Relaxed crystal structures

URhAl (P-62m), relaxed in r2SCAN:
{"group": "P-62m", "cell": {"a": 6.925, "c": 4.099}, "sites": [["U", "3f", 0.4234, 0, 0], ["Rh", "1a", 0, 0, 0], ["Rh", "2d", "1/3", "2/3", 0.5], ["Al", "3g", 0.7676, 0, 0.5]]}

UPtIn (P-62m), relaxed in r2SCAN:
{"group": "P-62m", "cell": {"a": 7.476, "c": 4.141}, "sites": [["U", "3f", 0.4153, 0, 0], ["Pt", "1a", 0, 0, 0], ["Pt", "2d", "1/3", "2/3", 0.5], ["In", "3g", 0.7511, 0, 0.5]]}

UIrZn (P-62m), relaxed in r2SCAN:
{"group": "P-62m", "cell": {"a": 6.943, "c": 4.038}, "sites": [["U", "3f", 0.4233, 0, 0], ["Ir", "1a", 0, 0, 0], ["Ir", "2d", "1/3", "2/3", 0.5], ["Zn", "3g", 0.7665, 0, 0.5]]}

UIrIn (P-62m), relaxed in r2SCAN:
{"group": "P-62m", "cell": {"a": 7.485, "c": 3.96}, "sites": [["U", "3f", 0.4126, 0, 0], ["Ir", "1a", 0, 0, 0], ["Ir", "2d", "1/3", "2/3", 0.5], ["In", "3g", 0.748, 0, 0.5]]}

U3Ir3In3H2 (P-62m), relaxed in r2SCAN:
{"group": "P-62m", "cell": {"a": 7.692, "c": 3.876}, "sites": [["U", "3f", 0.4028, 0, 0], ["Ir", "1a", 0, 0, 0], ["Ir", "2d", "1/3", "2/3", 0.5], ["In", "3g", 0.7437, 0, 0.5], ["H", "2c", "1/3", "2/3", 0]]}

U3Ir3Zn3H2 (P-62m), relaxed in r2SCAN:
{"group": "P-62m", "cell": {"a": 7.362, "c": 3.821}, "sites": [["U", "3f", 0.3946, 0, 0], ["Ir", "1a", 0, 0, 0], ["Ir", "2d", "1/3", "2/3", 0.5], ["Zn", "3g", 0.7493, 0, 0.5], ["H", "2c", "1/3", "2/3", 0]]}

U3Rh2PtZn3 (P-62m), relaxed in r2SCAN:
{"group": "P-62m", "cell": {"a": 7.142, "c": 3.883}, "sites": [["U", "3f", 0.4178, 0, 0], ["Pt", "1a", 0, 0, 0], ["Rh", "2d", "1/3", "2/3", 0.5], ["Zn", "3g", 0.7568, 0, 0.5]]}

U3Rh2AuZn3 (P-62m), relaxed in r2SCAN:
{"group": "P-62m", "cell": {"a": 7.191, "c": 3.907}, "sites": [["U", "3f", 0.4265, 0, 0], ["Au", "1a", 0, 0, 0], ["Rh", "2d", "1/3", "2/3", 0.5], ["Zn", "3g", 0.7515, 0, 0.5]]}

U3Rh2CuZn3 (P-62m), relaxed in r2SCAN:
{"group": "P-62m", "cell": {"a": 7.031, "c": 3.916}, "sites": [["U", "3f", 0.4297, 0, 0], ["Cu", "1a", 0, 0, 0], ["Rh", "2d", "1/3", "2/3", 0.5], ["Zn", "3g", 0.7719, 0, 0.5]]}

U3Rh2CuZn3H2 (P-62m), relaxed in r2SCAN:
{"group": "P-62m", "cell": {"a": 7.486, "c": 3.697}, "sites": [["U", "3f", 0.4059, 0, 0], ["Cu", "1a", 0, 0, 0], ["Rh", "2d", "1/3", "2/3", 0.5], ["Zn", "3g", 0.7535, 0, 0.5], ["H", "2c", "1/3", "2/3", 0]]}

U3Rh2HgZn3 (P-62m), relaxed in r2SCAN:
{"group": "P-62m", "cell": {"a": 7.333, "c": 3.863}, "sites": [["U", "3f", 0.4268, 0, 0], ["Hg", "1a", 0, 0, 0], ["Rh", "2d", "1/3", "2/3", 0.5], ["Zn", "3g", 0.7386, 0, 0.5]]}
